Relaxed crystal structures

Y2WO6 (P2/c), relaxed in r2SCAN+rVV10:
{"group": "P2/c", "cell": {"a": 7.594, "b": 5.326, "c": 11.332, "beta": 104.54}, "sites": [["Y", "2e", 0, 0.1824, 0.25], ["Y", "2f", 0.5, 0.2372, 0.25], ["Y", "4g", 0.2989, 0.3108, 0.9223], ["W", "4g", 0.2206, 0.2471, 0.6127], ["O", "4g", 0.0105, 0.1412, 0.8891], ["O", "4g", 0.1335, 0.3487, 0.4517], ["O", "4g", 0.2102, 0.487, 0.2281], ["O", "4g", 0.2844, 0.0366, 0.7708], ["O", "4g", 0.3534, 0.0193, 0.0699], ["O", "4g", 0.4368, 0.4638, 0.6034]]}

YCoWO6 (Pna21), relaxed in r2SCAN+rVV10:
{"group": "Pna2_1", "cell": {"a": 10.649, "b": 5.115, "c": 7.205}, "sites": [["Y", "4a", 0.0449, 0.4532, 0.25], ["Co", "4a", 0.1309, 0.947, 1.0007], ["W", "4a", 0.3519, 0.4399, 0.0059], ["O", "4a", 0.9768, 0.7704, 0.0427], ["O", "4a", 0.525, 0.2595, 0.9616], ["O", "4a", 0.2142, 0.6316, 0.0631], ["O", "4a", 0.2883, 0.1167, 0.9412], ["O", "4a", 0.1433, 0.0524, 0.254], ["O", "4a", 0.1212, 0.8318, 0.7541]]}

Y4CoAl3W4O24 (P1), relaxed in r2SCAN+rVV10:
{"group": "P1", "cell": {"a": 10.657, "b": 5.12, "c": 7.2, "alpha": 90.08, "beta": 89.99, "gamma": 90.14}, "sites": [["Y", "1a", 0.045, 0.453, 0.25], ["Y", "1a", 0.9569, 0.5434, 0.7473], ["Y", "1a", 0.5418, 0.0418, 0.25], ["Y", "1a", 0.4566, 0.9499, 0.7504], ["Co", "1a", 0.1311, 0.9466, -0.0011], ["Al", "1a", 0.865, 0.0388, 0.4943], ["Al", "1a", 0.633, 0.5407, -0.0044], ["Al", "1a", 0.3653, 0.4558, 0.4953], ["W", "1a", 0.3519, 0.441, 0.0035], ["W", "1a", 0.647, 0.5487, 0.504], ["W", "1a", 0.852, 0.0543, 0.0034], ["W", "1a", 0.1471, 0.9463, 0.5053], ["O", "1a", 0.9762, 0.7688, 0.0402], ["O", "1a", 0.0239, 0.2271, 0.5404], ["O", "1a", 0.4768, 0.7262, 0.0402], ["O", "1a", 0.524, 0.2678, 0.5402], ["O", "1a", 0.5246, 0.2563, 0.9594], ["O", "1a", 0.4749, 0.7374, 0.46], ["O", "1a", 0.0246, 0.2377, 0.9595], ["O", "1a", 0.9741, 0.7558, 0.4599], ["O", "1a", 0.2133, 0.629, 0.0605], ["O", "1a", 0.7875, 0.3645, 0.5606], ["O", "1a", 0.7132, 0.865, 0.061], ["O", "1a", 0.2877, 0.1303, 0.5617], ["O", "1a", 0.2872, 0.1181, 0.9382], ["O", "1a", 0.7121, 0.8741, 0.4381], ["O", "1a", 0.7878, 0.3778, 0.9391], ["O", "1a", 0.2118, 0.6204, 0.4398], ["O", "1a", 0.1435, 0.0512, 0.2521], ["O", "1a", 0.8551, 0.9452, 0.7501], ["O", "1a", 0.6447, 0.4428, 0.2496], ["O", "1a", 0.3554, 0.5504, 0.7497], ["O", "1a", 0.1205, 0.8325, 0.7518], ["O", "1a", 0.8787, 0.1615, 0.2516], ["O", "1a", 0.6224, 0.6601, 0.7517], ["O", "1a", 0.3774, 0.3338, 0.2526]]}

KBaYWO6 (P42/mmc), relaxed in r2SCAN+rVV10:
{"group": "P4_2/mmc", "cell": {"a": 5.879, "c": 8.322}, "sites": [["W", "2c", 0, 0.5, 0], ["Y", "2d", 0, 0.5, 0.5], ["Ba", "2e", 0, 0, 0.25], ["K", "2f", 0.5, 0.5, 0.25], ["O", "4i", 0, 0.5, 0.231], ["O", "8q", 0.2261, 0.2634, 0]]}

Y8CoAl7W8O48 (P1), relaxed in r2SCAN+rVV10:
{"group": "P1", "cell": {"a": 10.659, "b": 10.241, "c": 8.831, "alpha": 54.6, "beta": 90.04, "gamma": 90.07}, "sites": [["Y", "1a", 0.044, 0.102, 0.25], ["Y", "1a", 0.0431, 0.602, 0.2499], ["Y", "1a", 0.9565, 0.3965, 0.7498], ["Y", "1a", 0.957, 0.8991, 0.7473], ["Y", "1a", 0.5419, 0.3969, 0.25], ["Y", "1a", 0.5421, 0.8965, 0.2498], ["Y", "1a", 0.4565, 0.1011, 0.7502], ["Y", "1a", 0.4564, 0.6012, 0.75], ["Co", "1a", 0.1306, 0.4749, 0.9987], ["Al", "1a", 0.1346, 0.981, 0.9952], ["Al", "1a", 0.8647, 0.2727, 0.4945], ["Al", "1a", 0.8649, 0.7726, 0.4948], ["Al", "1a", 0.6347, 0.2724, 0.9951], ["Al", "1a", 0.6323, 0.7732, 0.9953], ["Al", "1a", 0.365, 0.4811, 0.495], ["Al", "1a", 0.3648, 0.981, 0.4953], ["W", "1a", 0.3533, 0.221, 0.0039], ["W", "1a", 0.3508, 0.7198, 0.0038], ["W", "1a", 0.6466, 0.023, 0.5039], ["W", "1a", 0.6468, 0.5231, 0.5041], ["W", "1a", 0.8527, 0.023, 0.0044], ["W", "1a", 0.8514, 0.5262, 0.0031], ["W", "1a", 0.1469, 0.2217, 0.5043], ["W", "1a", 0.1466, 0.7209, 0.5051], ["O", "1a", 0.9761, 0.3652, 0.0407], ["O", "1a", 0.9754, 0.8646, 0.0395], ["O", "1a", 0.0236, 0.3436, 0.5406], ["O", "1a", 0.0235, 0.8443, 0.5398], ["O", "1a", 0.4767, 0.3438, 0.0401], ["O", "1a", 0.4754, 0.8437, 0.0401], ["O", "1a", 0.5237, 0.3646, 0.54], ["O", "1a", 0.5235, 0.8645, 0.5402], ["O", "1a", 0.5251, 0.1494, 0.9593], ["O", "1a", 0.524, 0.6488, 0.9597], ["O", "1a", 0.4744, 0.1396, 0.4596], ["O", "1a", 0.4745, 0.6395, 0.46], ["O", "1a", 0.0253, 0.1397, 0.9601], ["O", "1a", 0.0237, 0.6397, 0.9591], ["O", "1a", 0.9739, 0.1489, 0.4597], ["O", "1a", 0.9743, 0.6489, 0.4598], ["O", "1a", 0.2139, 0.2855, 0.0605], ["O", "1a", 0.2111, 0.7847, 0.0608], ["O", "1a", 0.7872, 0.4027, 0.5605], ["O", "1a", 0.7871, 0.9025, 0.5609], ["O", "1a", 0.7131, 0.4021, 0.061], ["O", "1a", 0.7119, 0.9031, 0.0608], ["O", "1a", 0.2875, 0.2851, 0.5613], ["O", "1a", 0.2871, 0.7852, 0.5612], ["O", "1a", 0.2876, 0.0908, 0.9389], ["O", "1a", 0.2868, 0.5916, 0.9377], ["O", "1a", 0.7117, 0.2185, 0.4384], ["O", "1a", 0.7119, 0.7185, 0.4384], ["O", "1a", 0.7883, 0.2187, 0.9392], ["O", "1a", 0.7866, 0.7198, 0.9384], ["O", "1a", 0.2118, 0.0915, 0.4389], ["O", "1a", 0.2115, 0.5909, 0.4396], ["O", "1a", 0.1431, 0.4006, 0.2514], ["O", "1a", 0.1445, 0.9007, 0.2506], ["O", "1a", 0.8549, 0.098, 0.7498], ["O", "1a", 0.8547, 0.5977, 0.7501], ["O", "1a", 0.6445, 0.0971, 0.2498], ["O", "1a", 0.6442, 0.5977, 0.2495], ["O", "1a", 0.3552, 0.401, 0.7497], ["O", "1a", 0.3547, 0.9013, 0.7499], ["O", "1a", 0.1214, 0.0418, 0.7516], ["O", "1a", 0.1204, 0.5413, 0.752], ["O", "1a", 0.8777, 0.4555, 0.2516], ["O", "1a", 0.8782, 0.9549, 0.2518], ["O", "1a", 0.622, 0.4548, 0.7518], ["O", "1a", 0.6215, 0.9548, 0.7517], ["O", "1a", 0.3776, 0.0416, 0.252], ["O", "1a", 0.3771, 0.5416, 0.2524]]}

Y2W3O12 (Pbcn), relaxed in r2SCAN+rVV10:
{"group": "Pnca", "cell": {"a": 10.104, "b": 13.8, "c": 10.011}, "sites": [["Y", "8d", 0.4654, 0.3802, 0.2485], ["W", "4c", 0.25, 0, 0.4762], ["W", "8d", 0.1218, 0.3563, 0.3979], ["O", "8d", 0.0955, 0.1389, 0.0729], ["O", "8d", 0.1277, 0.0556, 0.3749], ["O", "8d", 0.0183, 0.2664, 0.3262], ["O", "8d", 0.3245, 0.4108, 0.0793], ["O", "8d", 0.0837, 0.4702, 0.326], ["O", "8d", 0.2902, 0.3279, 0.3663]]}

Y2W3O12 (Pbcn), relaxed in r2SCAN:
{"group": "Pnca", "cell": {"a": 10.157, "b": 14.05, "c": 10.052}, "sites": [["Y", "8d", 0.468, 0.3821, 0.2493], ["W", "4c", 0.25, 0, 0.4744], ["W", "8d", 0.1156, 0.357, 0.3915], ["O", "8d", 0.0879, 0.1391, 0.0658], ["O", "8d", 0.1354, 0.0616, 0.3728], ["O", "8d", 0.0206, 0.264, 0.32], ["O", "8d", 0.3339, 0.4169, 0.0769], ["O", "8d", 0.0688, 0.4671, 0.3199], ["O", "8d", 0.2855, 0.3374, 0.3605]]}

Y4CoSc3W4O24 (P1), relaxed in r2SCAN+rVV10:
{"group": "P1", "cell": {"a": 11.052, "b": 5.17, "c": 7.393, "alpha": 90.16, "beta": 90.2, "gamma": 90.02}, "sites": [["Y", "1a", 0.045, 0.453, 0.25], ["Y", "1a", 0.9612, 0.5423, 0.7545], ["Y", "1a", 0.5359, 0.0347, 0.2534], ["Y", "1a", 0.4472, 0.9471, 0.7582], ["Co", "1a", 0.1283, 0.9481, 1.0037], ["Sc", "1a", 0.8537, 0.0373, 0.4969], ["Sc", "1a", 0.6332, 0.5327, 0.9968], ["Sc", "1a", 0.355, 0.4534, 0.4975], ["W", "1a", 0.3449, 0.4392, 0.0094], ["W", "1a", 0.6378, 0.5453, 0.5104], ["W", "1a", 0.8557, 0.0528, 0.0086], ["W", "1a", 0.1373, 0.9459, 0.5104], ["O", "1a", 0.9775, 0.7743, 0.0482], ["O", "1a", 0.0277, 0.232, 0.546], ["O", "1a", 0.4655, 0.7266, 0.0498], ["O", "1a", 0.5265, 0.2616, 0.5518], ["O", "1a", 0.5104, 0.244, 0.9606], ["O", "1a", 0.4746, 0.743, 0.4632], ["O", "1a", 0.0256, 0.2348, 0.9632], ["O", "1a", 0.9764, 0.7463, 0.4675], ["O", "1a", 0.2108, 0.6267, 0.066], ["O", "1a", 0.7825, 0.4025, 0.5759], ["O", "1a", 0.7138, 0.8993, 0.0709], ["O", "1a", 0.2831, 0.0885, 0.5715], ["O", "1a", 0.276, 0.1269, 0.9421], ["O", "1a", 0.6967, 0.8641, 0.4274], ["O", "1a", 0.8021, 0.3743, 0.9334], ["O", "1a", 0.1956, 0.6219, 0.4355], ["O", "1a", 0.1375, 0.0531, 0.2606], ["O", "1a", 0.8541, 0.9256, 0.7681], ["O", "1a", 0.6392, 0.4212, 0.267], ["O", "1a", 0.3508, 0.5569, 0.7671], ["O", "1a", 0.114, 0.8356, 0.756], ["O", "1a", 0.8825, 0.1825, 0.245], ["O", "1a", 0.6116, 0.6828, 0.745], ["O", "1a", 0.3761, 0.3123, 0.2444]]}

Y4CoGa3W4O24 (P1), relaxed in r2SCAN+rVV10:
{"group": "P1", "cell": {"a": 10.817, "b": 5.137, "c": 7.256, "alpha": 90.12, "beta": 90.04, "gamma": 90.1}, "sites": [["Y", "1a", 0.045, 0.453, 0.25], ["Y", "1a", 0.9593, 0.5418, 0.7491], ["Y", "1a", 0.54, 0.0377, 0.2504], ["Y", "1a", 0.4538, 0.9495, 0.7522], ["Co", "1a", 0.1301, 0.9476, 0.0004], ["Ga", "1a", 0.8601, 0.0329, 0.4933], ["Ga", "1a", 0.6338, 0.5357, 0.9949], ["Ga", "1a", 0.3606, 0.4591, 0.4942], ["W", "1a", 0.3487, 0.4414, 0.0054], ["W", "1a", 0.645, 0.5435, 0.5064], ["W", "1a", 0.8533, 0.0525, 0.0049], ["W", "1a", 0.1446, 0.9489, 0.5074], ["O", "1a", 0.9768, 0.7714, 0.0424], ["O", "1a", 0.028, 0.2301, 0.5429], ["O", "1a", 0.4706, 0.7273, 0.0432], ["O", "1a", 0.528, 0.2633, 0.544], ["O", "1a", 0.5191, 0.2498, 0.9602], ["O", "1a", 0.4757, 0.7403, 0.4615], ["O", "1a", 0.0248, 0.2365, 0.9608], ["O", "1a", 0.9754, 0.7502, 0.462], ["O", "1a", 0.2121, 0.6284, 0.0625], ["O", "1a", 0.7873, 0.3766, 0.5665], ["O", "1a", 0.7136, 0.8771, 0.0658], ["O", "1a", 0.2876, 0.1155, 0.5649], ["O", "1a", 0.2836, 0.1216, 0.9387], ["O", "1a", 0.7053, 0.8704, 0.4345], ["O", "1a", 0.7939, 0.3771, 0.9369], ["O", "1a", 0.2045, 0.6201, 0.4384], ["O", "1a", 0.1416, 0.0519, 0.2547], ["O", "1a", 0.8544, 0.9366, 0.756], ["O", "1a", 0.6438, 0.4338, 0.255], ["O", "1a", 0.3533, 0.5534, 0.7552], ["O", "1a", 0.1187, 0.8338, 0.7532], ["O", "1a", 0.88, 0.1702, 0.2496], ["O", "1a", 0.6195, 0.6689, 0.7495], ["O", "1a", 0.3766, 0.3239, 0.2498]]}

Y4CoSc3W4O24 (Cc), relaxed in r2SCAN+rVV10:
{"group": "Cc", "cell": {"a": 14.78, "b": 10.35, "c": 11.056, "beta": 90.21}, "sites": [["Y", "4a", 0.127, 0.105, 0.043], ["Y", "4a", 0.1295, 0.6026, 0.0464], ["Y", "4a", 0.3779, 0.1467, 0.9583], ["Y", "4a", 0.3823, 0.6492, 0.9588], ["Co", "4a", 0.0038, 0.3501, 0.128], ["Sc", "4a", 1.0006, 0.8557, 0.1425], ["Sc", "4a", 0.2505, 0.3962, 0.8592], ["Sc", "4a", 0.2514, 0.8954, 0.8576], ["W", "4a", 0.0069, 0.1056, 0.3553], ["W", "4a", 0.0066, 0.5889, 0.3525], ["W", "4a", 0.2608, 0.1493, 0.641], ["W", "4a", 0.2538, 0.6516, 0.6421], ["O", "4a", 0.0263, 0.2652, 0.9787], ["O", "4a", 0.0268, 0.7561, 0.9718], ["O", "4a", 0.276, 0.4911, 0.0331], ["O", "4a", 0.2768, 0.9931, 0.0283], ["O", "4a", 0.9835, 0.0012, 0.5222], ["O", "4a", 0.9837, 0.5051, 0.5229], ["O", "4a", 0.2372, 0.2492, 0.4806], ["O", "4a", 0.2324, 0.75, 0.4779], ["O", "4a", 0.0328, 0.1891, 0.2148], ["O", "4a", 0.0418, 0.6759, 0.2176], ["O", "4a", 0.291, 0.0771, 0.7867], ["O", "4a", 0.2863, 0.5802, 0.7867], ["O", "4a", 0.9724, 0.4354, 0.2862], ["O", "4a", 0.9674, 0.9438, 0.2989], ["O", "4a", 0.2223, 0.3102, 0.6996], ["O", "4a", 0.2143, 0.8124, 0.7002], ["O", "4a", 0.1298, 0.4033, 0.1399], ["O", "4a", 0.1384, 0.9104, 0.1445], ["O", "4a", 0.3847, 0.3395, 0.8589], ["O", "4a", 0.3875, 0.8427, 0.854], ["O", "4a", 0.8824, 0.2955, 0.115], ["O", "4a", 0.8724, 0.7815, 0.1181], ["O", "4a", 0.1254, 0.4711, 0.8841], ["O", "4a", 0.1232, 0.9637, 0.8819]]}

Y4CoSc3W4O24 (P1), relaxed in r2SCAN+rVV10:
{"group": "P1", "cell": {"a": 14.721, "b": 5.566, "c": 5.253, "alpha": 89.32, "beta": 89.5, "gamma": 90.39}, "sites": [["Y", "1a", 0, 0.224, 0.75], ["Y", "1a", -0.0007, 0.7589, 0.2146], ["Y", "1a", 0.4942, 0.2578, 0.218], ["Y", "1a", 0.4936, 0.7122, 0.7652], ["Co", "1a", 0.1624, 0.6747, 0.7991], ["Sc", "1a", 0.3248, 0.171, 0.8021], ["Sc", "1a", 0.8318, 0.2936, 0.1779], ["Sc", "1a", 0.6644, 0.7954, 0.1844], ["W", "1a", 0.1616, 0.3226, 0.3152], ["W", "1a", 0.3302, 0.8062, 0.3234], ["W", "1a", 0.8342, 0.6641, 0.6593], ["W", "1a", 0.6599, 0.1647, 0.6619], ["O", "1a", 0.0843, 0.0849, 0.3998], ["O", "1a", 0.4145, 0.4006, 0.909], ["O", "1a", 0.9216, 0.0675, 0.0615], ["O", "1a", 0.587, 0.3991, 0.5643], ["O", "1a", 0.9089, 0.9004, 0.5599], ["O", "1a", 0.5759, 0.5676, 0.0712], ["O", "1a", 0.0871, 0.901, 0.8924], ["O", "1a", 0.4045, 0.5707, 0.4163], ["O", "1a", 0.0929, 0.4282, 0.027], ["O", "1a", 0.4046, 0.0463, 0.5057], ["O", "1a", 0.9098, 0.4247, 0.4716], ["O", "1a", 0.5935, 0.0521, 0.9509], ["O", "1a", 0.9038, 0.5508, 0.9404], ["O", "1a", 0.5868, 0.9209, 0.4844], ["O", "1a", 0.0882, 0.5613, 0.4993], ["O", "1a", 0.3998, 0.9205, 0.0365], ["O", "1a", 0.2516, 0.1391, 0.1666], ["O", "1a", 0.2261, 0.3657, 0.6209], ["O", "1a", 0.7321, 0.1102, 0.3706], ["O", "1a", 0.7517, 0.3338, 0.825], ["O", "1a", 0.7456, 0.8324, 0.8293], ["O", "1a", 0.7647, 0.61, 0.3684], ["O", "1a", 0.2593, 0.8503, 0.617], ["O", "1a", 0.2417, 0.6352, 0.1505]]}
